Relaxed crystal structures

ZnAl2Se2S2 (C2), relaxed in HSE06:
{"group": "C2", "cell": {"a": 7.685, "b": 10.628, "c": 5.482, "beta": 134.08}, "sites": [["Zn", "2a", 0, 0, 0], ["Al", "2a", 0, 0.4999, 0], ["Al", "2b", 0, 0.7403, 0.5], ["Se", "4c", 0.2361, 0.3651, 0.4874], ["S", "4c", 0.232, 0.6234, 0.9813]]}

BaZnOS (Cmcm), relaxed in HSE06:
{"group": "Cmcm", "cell": {"a": 3.963, "b": 12.918, "c": 6.12}, "sites": [["O", "4a", 0, 0, 0], ["Zn", "4c", 0, 0.097, 0.25], ["S", "4c", 0, 0.6928, 0.25], ["Ba", "4c", 0, 0.3924, 0.25]]}

ZnS2O7 (C2), relaxed in HSE06:
{"group": "C2", "cell": {"a": 6.662, "b": 8.113, "c": 4.616, "beta": 101.36}, "sites": [["Zn", "2a", 0, 0.354, 0], ["S", "4c", 0.8036, 0.0045, 0.5886], ["O", "2b", 0, 0.915, 0.5], ["O", "4c", 0.6584, 0.0206, 0.3132], ["O", "4c", 0.8707, 0.161, 0.7176], ["O", "4c", 0.7485, 0.886, 0.792]]}

ZnS2O7 (C2), relaxed in HSE06:
{"group": "C2", "cell": {"a": 6.089, "b": 8.671, "c": 6.674, "beta": 114.53}, "sites": [["Zn", "2b", 0, 0.243, 0.5], ["S", "4c", 0.1709, 0.0059, 0.2279], ["O", "2a", 0, 0.9223, 0], ["O", "4c", 0.0127, 0.1192, 0.2621], ["O", "4c", 0.2152, 0.8762, 0.3795], ["O", "4c", 0.3761, 0.0656, 0.2065]]}

ZnSO4 (C2221), relaxed in HSE06:
{"group": "C222_1", "cell": {"a": 7.186, "b": 7.167, "c": 7.097}, "sites": [["Zn", "4b", 0, 0.194, 0.25], ["S", "4a", 0.3121, 0, 0], ["O", "8c", 0.1974, 0.0245, 0.1697], ["O", "8c", 0.43, 0.1658, 0.9728]]}

SrZn2OS2 (Imm2), relaxed in HSE06:
{"group": "Imm2", "cell": {"a": 3.814, "b": 9.963, "c": 6.191}, "sites": [["Sr", "2a", 0, 0, 0], ["Zn", "4d", 0, 0.3286, 0.1216], ["O", "2b", 0, 0.5, 0.259], ["S", "4d", 0, 0.2972, 0.7479]]}

SrZn2OS2 (Pmn21), relaxed in HSE06:
{"group": "Pmn2_1", "cell": {"a": 3.856, "b": 10.179, "c": 6.097}, "sites": [["Zn", "2a", 0, 0.0759, -0.035], ["Zn", "2a", 0, 0.4028, 1], ["S", "2a", 0, 0.0482, 0.3443], ["S", "2a", 0, 0.5678, 0.713], ["O", "2a", 0, 0.2436, 0.8255], ["Sr", "2a", 0, 0.7562, 0.0916]]}

ZnS2O7 (P1), relaxed in HSE06:
{"group": "P1", "cell": {"a": 4.947, "b": 5.221, "c": 6.678, "alpha": 68.45, "beta": 86.76, "gamma": 63.8}, "sites": [["Zn", "1a", 0, 0, 0], ["S", "1a", 0.3974, 0.2574, 0.223], ["S", "1a", 0.4447, 0.1735, 0.6781], ["O", "1a", 0.1625, 0.5579, 0.2043], ["O", "1a", 0.1758, 0.1252, 0.7287], ["O", "1a", 0.2888, 0.0702, 0.175], ["O", "1a", 0.3976, 0.4813, 0.6158], ["O", "1a", 0.5407, 0.0703, 0.4699], ["O", "1a", 0.6516, 0.2764, 0.1102], ["O", "1a", 0.7084, 0.9358, 0.8342]]}
